Relaxed structures: amorphous Ta83Hf10Al7 oxide

A learned potential made each cell by melting and quenching, and DFT then relaxed it at 0 K.

A cell of the glass, with its volume free (Al2Hf3O69Ta24), relaxed in r2SCAN+rVV10:
98
Lattice="11.0317 0 0 0 11.0317 0 0 0 11.0317" pbc="T T T"
Al 6.585 8.249 0.013
O 11.011 9.193 0.079
Ta 8.232 2.36 0.169
O 8.448 8.59 0.166
O 9.883 5.774 0.373
O 7.558 4.033 0.454
O 7.11 6.583 0.548
O 6.186 9.928 0.788
Ta 9.47 9.991 0.886
Ta 11.002 4.487 0.988
O 10.018 2.899 1.06
O 2.928 2.768 1.626
O 7.79 1.494 1.936
O 4.95 0.84 1.978
Ta 7.118 5.332 2.012
O 10.692 10.645 2.257
O 0.713 5.484 2.402
O 3.543 5.828 2.446
O 8.212 9.895 2.434
O 5.613 4.382 2.533
Ta 6.568 10.749 2.627
O 2.269 0.074 2.754
O 1.732 8.362 2.837
Ta 3.418 1.512 2.949
O 8.455 4.351 2.938
Ta 2.01 6.514 3.306
O 7.001 6.731 3.291
Ta 0.858 9.914 3.484
Hf 8.2 2.518 3.674
O 5.547 9.657 3.699
Ta 4.38 4.923 4.021
O 6.89 0.911 4.216
O 9.878 1.727 4.241
O 4.141 2.984 4.189
O 10.469 8.985 4.415
O 2.362 4.914 4.503
O 1.801 2.061 4.579
O 9.168 6.595 4.63
O 3.804 6.816 4.678
O 4.039 0.704 4.811
O 10.956 4.229 4.831
O 0.889 6.883 4.905
O 5.874 5.313 5.049
Al 4.68 10.133 5.169
O 1.243 10.555 5.248
Ta 7.36 6.608 5.254
Ta 0.034 2.526 5.483
O 7.356 2.984 5.476
Ta 10.172 7.718 5.809
O 3.483 9.098 5.882
Ta 3.193 2.356 6.005
Ta 6.501 1.36 6.144
Ta 1.156 5.294 6.136
O 5.969 7.757 6.125
O 6.074 10.47 6.293
O 3.952 4.115 6.435
O 8.346 8.111 6.449
Ta 4.016 7.388 6.509
O 7.871 5.335 6.554
O 1.513 3.403 6.671
O 4.924 1.911 6.933
O 9.844 3.218 6.863
O 10.693 6.103 6.895
O 10.66 0.871 6.958
O 2.431 6.43 7.044
Ta 1.176 10.639 7.141
O 2.469 0.988 7.164
O 0.13 8.86 7.158
O 7.889 1.429 7.394
Ta 8.237 3.814 7.605
Hf 6.722 9.016 7.732
O 4.854 6.09 7.904
O 4.6 8.54 8.113
O 6.401 3.581 8.243
Ta 4.682 4.323 8.274
O 8.406 10.144 8.265
O 2.165 9.551 8.445
Ta 9.388 0.612 8.552
O 2.995 3.451 8.807
O 8.699 4.984 8.964
O 0.048 10.683 8.966
O 10.139 7.504 9.147
O 5.826 10.426 9.163
O 7.086 7.806 9.28
Ta 0.492 8.701 9.344
O 8.977 2.404 9.355
Ta 3.597 8.612 9.76
Hf 8.623 6.615 10.032
O 1.959 7.634 10.026
O 3.953 1.685 10.429
O 4.631 4.509 10.357
O 6.622 1.55 10.645
Ta 5.21 0.247 10.661
O 9.16 0.357 10.694
Ta 3.213 3.385 10.709
O 4.867 7.827 10.823
O 3.557 10.176 10.756
O 1.393 4.198 10.873

A cell of the glass, with its volume free (Al2Hf3O69Ta24), relaxed in r2SCAN+rVV10:
98
Lattice="10.6343 0 0 0 10.6343 0 0 0 10.6343" pbc="T T T"
O 6.882 8.781 0.513
O 0.071 3.539 0.721
Hf 2.64 6.093 0.726
O 3.769 7.815 0.67
O 6.753 1.302 0.797
O 0.104 9.995 0.76
O 3.174 0.992 0.932
O 5.197 3.206 0.906
O 0.759 7.435 1.112
O 2.572 3.755 1.371
O 8.614 6.747 1.428
O 4.628 5.677 1.659
Ta 3.826 2.355 1.948
O 8.454 10.416 2.024
Ta 7.675 8.468 2.219
O 1.411 5.566 2.327
O 0.343 1.792 2.492
Ta 7.044 0.968 2.599
Ta 1.066 3.577 2.648
O 6.99 4.589 2.574
Ta 10.447 10.602 2.557
O 9.879 4.57 2.835
Ta 10.391 6.622 2.821
O 9.514 8.428 2.919
O 5.145 1.336 3.045
O 1.376 9.681 2.996
O 6.301 9.755 3.013
O 6.56 7.256 3.062
O 8.264 2.255 3.253
O 2.64 2.444 3.516
Ta 5.453 5.641 3.45
O 4.595 3.957 3.796
O 3.771 9.213 3.898
Ta 8.213 4.23 3.951
O 0.881 7.323 4.146
O 9.792 0.166 4.308
O 9.059 6.068 4.436
O 1.218 4.214 4.566
Ta 2.042 8.848 4.559
Ta 5.134 10.383 4.646
O 4.445 6.632 4.756
O 6.923 0.516 4.873
O 6.874 5.388 4.934
Al 3.862 2.902 5.006
O 3.966 1.102 5.343
O 7.177 3.02 5.291
O 9.617 3.33 5.303
Hf 8.704 1.387 5.383
O 1.605 10.284 5.569
O 8.839 8.157 6.117
O 5.086 9.283 6.136
Ta 8.118 6.391 6.234
O 2.556 2.925 6.305
Ta 0.619 3.811 6.294
O 2.444 7.818 6.32
Al 2.28 1.062 6.351
O 4.934 3.437 6.452
O 0.033 5.73 6.643
O 6.33 6.959 6.623
Ta 4.556 7.432 6.562
O 0.501 1.77 6.686
O 9.298 10.576 6.864
Ta 6.769 3.287 7.167
O 8.295 2.037 7.299
O 7.98 4.739 7.283
O 3.557 5.963 7.365
Ta 1.546 6.55 7.631
O 2.943 0.389 7.795
O 1.69 4.574 7.909
Ta 9.128 8.896 7.898
Hf 3.678 3.965 8.049
O 0.295 8.001 8.053
O 8.202 7.097 8.207
Ta 9.991 1.261 8.265
O 6.131 1.806 8.414
O 10.164 3.337 8.364
O 4.646 8.019 8.489
O 5.714 4.293 8.683
O 7.565 9.846 8.694
O 10.35 10.125 8.939
O 3.572 2.482 9.31
O 0.971 1.504 9.436
Ta 6.764 0.621 9.63
Ta 2.675 0.822 9.575
O 1.811 6.794 9.552
O 8.712 1.732 9.788
O 9.817 5.553 9.764
O 2.279 9.53 9.904
O 3.781 5.092 9.958
O 9.302 8.228 10
O 5.083 10.336 9.95
Ta 9.448 3.666 10.074
Ta 8.31 6.594 10.138
O 6.25 6.632 10.233
Ta 5.124 8.391 10.215
Ta 0.661 8.645 10.197
O 7.647 4.495 10.447
Ta 5.594 4.767 10.586

A cell of the glass, with its volume free (Al2Hf3O69Ta24), relaxed in r2SCAN+rVV10:
98
Lattice="11.0202 0 0 0 11.0202 0 0 0 11.0202" pbc="T T T"
Ta 0.352 3.159 0.123
O 2.653 0.362 0.227
Ta 6.131 3.508 0.224
Ta 0.879 10.633 0.311
O 5.451 1.455 0.457
O 3.503 7.751 0.732
O 7.691 0.207 0.814
Ta 3.562 1.877 1.053
O 1.894 2.828 1.128
O 4.436 3.64 1.084
Ta 1.737 7.124 1.305
O 1.359 9.09 1.261
O 4.945 9.895 1.494
O 10.192 3.317 1.612
O 7.427 3.522 1.581
Ta 9.09 7.479 1.555
O 2.458 5.369 1.718
O 10.916 6.862 1.751
O 0.058 0.262 1.879
O 7.155 7.652 1.85
Ta 6.339 0.066 2.091
O 9.466 9.216 2.084
O 8.751 5.805 2.645
O 3.656 1.295 2.743
Ta 8.867 3.996 2.8
O 4.87 6.469 2.982
O 6.161 1.645 3.056
Ta 5.974 7.99 3.285
O 6.892 9.81 3.312
Ta 3.354 5.242 3.384
O 2.221 7.23 3.376
Ta 10.324 10.405 3.415
O 9.241 0.784 3.842
O 4.527 3.814 3.82
O 7.774 3.124 4.157
O 4.341 8.815 4.226
O 1.952 4.324 4.311
Ta 4.761 1.995 4.377
O 10.076 3.851 4.407
O 10.083 8.751 4.528
O 0.771 10.947 4.557
O 6.937 7.396 4.745
O 5.22 0.13 4.792
Ta 2.907 7.979 5.016
O 3.024 1.565 5.165
Ta 8.844 2.117 5.346
O 3.575 6.138 5.264
O 0.423 6.202 5.499
Hf 0.562 4.206 5.695
O 10.757 2.047 5.939
O 1.315 8.706 5.858
O 7.901 0.719 6.048
Ta 1.428 1.064 5.96
O 5.662 2.277 6.072
Ta 10.692 7.796 6.06
O 8.881 6.337 6.336
Ta 5.982 0.124 6.484
Ta 7.493 7.724 6.6
O 6.635 9.377 6.595
O 8.245 3.287 6.82
O 3.516 7.963 6.909
O 1.847 2.926 6.959
O 9.212 8.807 7.006
O 4.454 4.199 7.199
O 5.932 6.645 7.182
Ta 3.985 6.188 7.26
O 4.376 10.756 7.303
Al 8.84 4.871 7.36
O 1.621 11.019 7.428
O 10.582 4.646 7.575
O 2.214 5.452 7.795
Hf 6.318 3.177 7.885
O 6.467 1.179 8.156
O 10.889 7.291 8.187
Ta 3.074 3.342 8.43
O 7.395 4.933 8.42
Al 3.088 10.854 8.429
O 7.736 7.573 8.586
O 3.181 1.574 8.903
Ta 0.64 5.675 9.034
O 4.417 6.194 9.134
Hf 9.464 8.756 9.108
O 8.328 10.413 9.294
O 4.948 3.438 9.437
Ta 6.301 6.439 9.357
O 3.072 9.499 9.539
O 1.776 3.921 9.718
O 5.529 10.494 9.905
Ta 7.031 0.538 9.975
O 7.31 2.546 9.964
O 10.975 9.758 9.963
O 10.514 4.683 10.21
O 5.868 7.993 10.347
O 0.131 1.475 10.495
O 1.347 6.68 10.459
O 9.133 7.58 10.733
Ta 4.414 9.092 10.811
O 6.529 5.345 10.86

A cell of the glass, with its volume free (Al2Hf3O69Ta24), relaxed in r2SCAN+rVV10:
98
Lattice="11.223 0 0 0 11.223 0 0 0 11.223" pbc="T T T"
O 9.071 10.391 0.012
O 11.015 2.668 0.111
O 10.92 7.274 0.133
Ta 6.867 1.814 0.186
O 3.426 3.885 0.446
Ta 6.371 7.451 0.375
O 2.132 1.422 0.453
Ta 2.257 10.789 0.535
Ta 1.522 3.269 0.682
O 2.342 8.696 1.098
O 6.947 0.063 1.185
Ta 5.033 4.156 1.266
O 6.002 5.807 1.257
O 4.714 8.104 1.409
Ta 0.36 8.409 1.364
O 3.875 10.764 1.446
O 8.225 2.481 1.508
Al 8.414 10.025 1.603
O 7.127 8.77 1.746
O 5.622 2.367 1.901
Ta 5.588 10.024 1.868
O 9.959 9.029 2.142
O 1.015 10.572 2.114
O 1.085 3.968 2.318
O 3.648 6.104 2.603
O 1.227 7.288 2.719
Ta 3.314 7.95 2.694
O 4.318 3.862 3.171
Ta 8.344 3.089 3.264
O 8.239 10.428 3.331
O 5.419 0.106 3.381
O 7.977 4.898 3.402
O 4.897 8.973 3.544
O 1.566 1.722 3.727
Hf 5.144 2.103 3.927
O 10.025 2.775 3.913
O 2.702 9.915 3.985
Ta 1.19 11.171 4.019
O 8.556 7.574 4.128
Ta 9.449 9.324 4.237
O 10.611 10.918 4.236
Hf 0.627 3.526 4.288
O 5.696 6.297 4.262
O 7.052 2.281 4.367
Ta 3.977 5.349 4.477
O 10.859 5.392 4.576
O 2.946 7.294 4.619
O 11.16 8.37 4.602
O 2.125 4.919 4.697
Ta 0.859 6.758 4.682
Ta 7.44 6.235 4.855
Ta 4.443 10.371 4.932
O 4.033 0.947 5.243
O 4.907 3.726 5.465
O 6.256 10.303 5.765
O 1.313 0.082 6.046
O 7.448 4.739 6.033
O 9.012 9.371 6.078
O 0.853 2.839 6.207
O 3.843 9.152 6.308
O 4.073 5.991 6.427
O 7.096 7.424 6.429
O 9.949 1.098 6.648
O 1.26 7.052 6.557
Ta 3.07 7.5 6.827
Ta 6.063 3.746 7.025
Ta 7.359 9.477 6.955
Ta 0.629 1.327 7.233
O 7.447 2.422 7.386
O 4.827 2.499 7.968
Ta 8.815 1.419 8.119
O 5.871 5.154 8.14
O 8.121 10.788 8.172
O 4.824 10.871 8.198
Al 6.501 6.812 8.282
O 6.226 8.646 8.254
O 2.167 1.429 8.474
O 10.245 2.768 8.526
O 8.166 6.499 8.622
O 3.271 7.858 8.636
O 10.79 0.312 8.843
O 10.8 5.629 8.872
Ta 4.049 1.124 8.967
O 9.989 8.489 9.051
Hf 4.611 9.178 9.406
Ta 9.522 6.68 9.826
Ta 10.676 3.992 9.923
O 5.584 7.105 9.914
Ta 10.258 10.099 9.885
O 8.111 1.628 10.01
O 3.124 10.52 10.063
O 5.159 1.266 10.5
O 1.252 4.475 10.465
O 9.325 4.919 10.796
O 5.702 9.469 11.025
O 0.56 9.801 10.969
O 6.213 3.591 11.084
O 8.164 7.347 11.125

A cell of the glass, with its volume free (Al2Hf3O69Ta24), relaxed in r2SCAN+rVV10:
98
Lattice="11.1885 0 0 0 11.1885 0 0 0 11.1885" pbc="T T T"
O 4.97 3.346 0.012
O 2.33 10.255 0.247
O 7.771 10.354 0.443
Ta 1.841 6.219 0.478
O 10.846 3.195 0.737
O 2.831 7.761 0.694
O 7.63 7.78 0.801
O 5.887 1.237 0.855
O 10.9 9.952 0.876
Ta 7.764 0.923 1.107
O 5.301 8.968 1.283
Ta 7.313 5.917 1.358
Ta 4.098 4.117 1.453
O 0.258 5.931 1.453
O 8.708 4.753 1.646
O 2.481 2.925 1.783
Al 10.45 4.535 1.751
O 5.555 5.373 1.761
O 9.449 0.938 2.237
O 2.827 5.593 2.348
Hf 6.987 8.952 2.552
Ta 10.465 10.483 2.604
O 3.876 0.396 2.696
O 7.355 2.113 2.704
O 6.711 10.918 2.789
O 0.767 0.67 2.919
O 4.776 2.956 2.887
O 8.957 9.447 2.914
Ta 2.4 1.536 3.014
O 7.6 6.841 3.095
Ta 5.583 1.214 3.195
O 10.495 3.98 3.446
Hf 9.112 2.428 3.796
O 0.327 9.436 3.831
Ta 2.474 6.027 4.142
O 2.724 7.861 4.442
O 7.677 3.644 4.54
O 6.496 8.546 4.454
O 0.583 6.629 4.639
O 2.701 2.172 4.705
O 9.477 0.88 4.925
O 5.529 0.929 5.032
O 3.92 5.281 4.98
O 1.51 4.467 5.054
O 9.251 6.09 5.147
Ta 7.565 7.089 5.07
Ta 10.721 4.891 5.284
Ta 1.038 8.522 5.271
O 6.51 5.74 5.732
O 9.951 3.237 5.829
Hf 3.217 3.641 6.032
O 1.97 9.948 6.114
Ta 6.944 3.822 6.2
O 5.189 3.184 6.39
O 10.683 8.444 6.434
O 7.5 1.909 6.649
O 7.959 8.205 6.684
Ta 9.687 1.317 6.866
Ta 5.816 0.835 6.986
O 11.177 5.383 7.117
O 0.341 1.284 7.172
O 1.923 7.676 7.169
O 4.67 8.545 7.221
O 6.617 10.441 7.342
O 9.4 10.707 7.433
O 4.117 11.12 7.354
O 2.856 2.316 7.463
O 2.78 4.976 7.602
O 7.947 4.402 7.689
Ta 3.06 9.584 7.658
Ta 9.613 8.873 7.939
Ta 6.369 8.489 8.01
Ta 1.431 6.098 8.05
O 6.677 6.674 8.33
O 9.383 2.167 8.513
Ta 1.625 1.675 8.627
O 9.467 6.979 8.625
O 5.69 1.705 8.753
O 1.844 10.837 8.764
Ta 8.228 5.661 9.052
O 0.669 3.209 9.186
O 8.017 9.055 9.17
O 10.949 9.179 9.289
O 3.13 8.698 9.38
O 9.544 4.55 9.934
O 1.152 6.423 9.889
O 5.695 8.667 9.888
O 2.963 1.787 10.098
O 0.128 0.918 10.237
Ta 10.197 2.817 10.19
Ta 4.787 1.582 10.375
Ta 0.744 10.37 10.442
O 4.613 10.898 10.483
O 7.222 5.603 10.662
Al 7.236 8.969 10.747
O 8.56 1.937 10.99
Ta 3.991 9.192 11.082
O 2.97 4.854 11.165

A cell of the glass, with its volume free (Al2Hf3O69Ta24), relaxed in r2SCAN+rVV10:
98
Lattice="11.1605 0 0 0 11.1605 0 0 0 11.1605" pbc="T T T"
Ta 8.53 5.636 0.125
O 9.347 7.564 0.097
Al 7.796 8.502 0.161
Ta 1.679 10.596 0.154
O 8.558 3.574 0.278
Ta 2.396 4.605 0.55
O 6.43 4.675 0.488
Hf 4.265 1.534 0.62
O 7.179 6.971 0.766
O 1.345 6.409 0.851
O 0.093 0.282 1.045
O 7.862 9.899 1.126
O 2.307 1.138 1.152
Ta 5.312 6.295 1.184
O 4.841 8.108 1.284
O 1.185 3.511 1.468
O 2.5 9.656 1.55
O 3.698 5.382 1.663
O 5.31 11.114 1.68
O 7.758 1.536 1.766
Ta 0.68 1.742 2.113
O 8.864 5.311 2.095
Ta 8.459 3.268 2.241
O 4.338 2.452 2.442
Ta 7.168 11.031 2.418
Hf 4.226 9.581 2.509
O 10.103 2.478 2.585
O 5.822 6.221 3.038
O 6.884 3.371 3.356
O 6.33 9.44 3.56
O 10.772 7.005 3.691
O 1.256 1.279 3.788
O 8.554 10.755 3.755
O 3.693 0.089 3.933
O 7.865 7.525 3.908
Ta 9.171 6.168 3.984
O 6.283 0.902 4.056
Ta 4.73 1.836 4.115
O 4.046 8.361 4.083
O 8.963 4.177 4.3
Ta 5.599 7.455 4.491
O 1.321 9.784 4.502
O 2.822 4.134 4.633
O 1.856 6.885 4.949
Ta 8.039 9.389 4.936
Ta 0.505 8.23 5.113
Ta 2.194 0.215 5.24
Ta 7.426 3.376 5.249
O 9.81 8.9 5.268
O 5.475 3.106 5.493
O 4.651 6.222 5.535
O 3.55 1.697 5.786
Ta 2.829 5.465 5.771
O 9.126 6.285 5.845
O 8.235 1.919 6.03
O 6.606 8.28 5.975
O 0.951 1.217 6.408
O 7.272 4.702 6.541
O 7.726 10.407 6.554
O 2.709 10.44 6.774
O 0.819 8.37 6.917
O 1.25 5.127 7.033
Ta 4.491 2.605 7.324
O 3.753 4.43 7.323
O 5.988 1.488 7.565
Ta 8.212 6.087 7.591
Ta 7.9 0.997 7.779
O 3.23 6.907 7.856
O 8.503 7.901 7.878
O 9.825 0.65 8.022
O 6.178 6.688 7.996
O 5.083 9.61 8.019
O 9.824 5.264 8.054
Ta 6.884 9.093 8.097
Ta 0.371 1.29 8.164
Al 1.875 7.973 8.253
O 3.355 1.597 8.36
Ta 4.642 5.83 8.568
Hf 3.53 10.644 8.624
Ta 0.426 4.944 8.663
O 0.196 3.035 8.76
O 5.499 3.917 8.837
O 8.039 2.518 8.939
O 7.45 10.763 8.941
O 0.666 7.009 9.155
O 2.429 9.181 9.367
O 1.216 0.287 9.47
O 7.792 5.34 9.532
O 1.928 4.867 9.858
O 6.901 8.537 9.862
Ta 6.841 3.392 10.155
O 4.56 6.161 10.375
O 10.368 5.439 10.609
O 3.586 11.124 10.615
O 5.981 1.901 10.742
Ta 0.123 7.272 10.965
O 3.542 3.263 11.09
O 0.429 9.097 11.103
